Relaxed point defects in Ca3CuAu6Ge4 (Imm2)

Each is one defect in a periodic cell, named by the atoms that it adds and removes. Nearby atoms may have rearranged, and its site needn't be the most stable one. Unless it was free, the lattice is the bulk crystal's, which may come from another functional.

One Cu vacancy (Au24Ca12Cu3Ge16), relaxed in r2SCAN:
55
Lattice="6.6576 -6.5888 4.6664 6.6576 6.5888 4.6664 -17.7535 0 0" pbc="T T T"
Au 0.004 -1.648 2.479
Au 0.004 1.648 2.479
Au -13.307 -1.628 2.581
Au -8.872 -1.632 2.554
Au -4.46 -1.636 2.553
Au -13.307 1.628 2.581
Au -8.872 1.632 2.554
Au -4.46 1.636 2.553
Au -2.176 0 3.221
Au 2.171 0 3.244
Au -11.101 0 3.303
Au -6.637 0 3.316
Au -4.408 -4.661 3.513
Au -8.919 -4.644 3.505
Au 0.021 -4.551 3.521
Au 4.434 -4.565 3.533
Au -8.919 4.644 3.505
Au 0.021 4.551 3.521
Au 4.434 4.565 3.533
Au -4.408 4.661 3.513
Ca -6.655 -2.692 4.705
Ca -2.246 -2.685 4.673
Ca 2.234 -2.673 4.692
Ca 6.668 -2.683 4.692
Ca -6.655 2.692 4.705
Ca -2.246 2.685 4.673
Ca 2.234 2.673 4.692
Ca 6.668 2.683 4.692
Cu -8.874 0 4.847
Cu -4.278 0 4.885
Cu 4.276 0 4.901
Au -1.809 0 6.046
Ge -8.852 -4.359 6.072
Ge -4.442 -4.372 6.077
Ge -0.011 -4.324 6.071
Ge 4.42 -4.341 6.086
Au 1.784 0 6.057
Ge -0.011 4.324 6.071
Ge 4.42 4.341 6.086
Ge -8.852 4.359 6.072
Ge -4.442 4.372 6.077
Au -6.576 0 6.207
Au 6.583 0 6.202
Ge -4.435 -1.824 6.717
Ge 4.437 -1.803 6.742
Ge 8.883 -1.798 6.715
Ge -4.435 1.824 6.717
Ge 4.437 1.803 6.742
Ge 8.883 1.798 6.715
Ge -0.005 -1.845 6.802
Ge -0.005 1.845 6.802
Ca -4.497 0 9.279
Ca -0.01 0 9.33
Ca 4.498 0 9.321
Ca 8.882 0 9.303
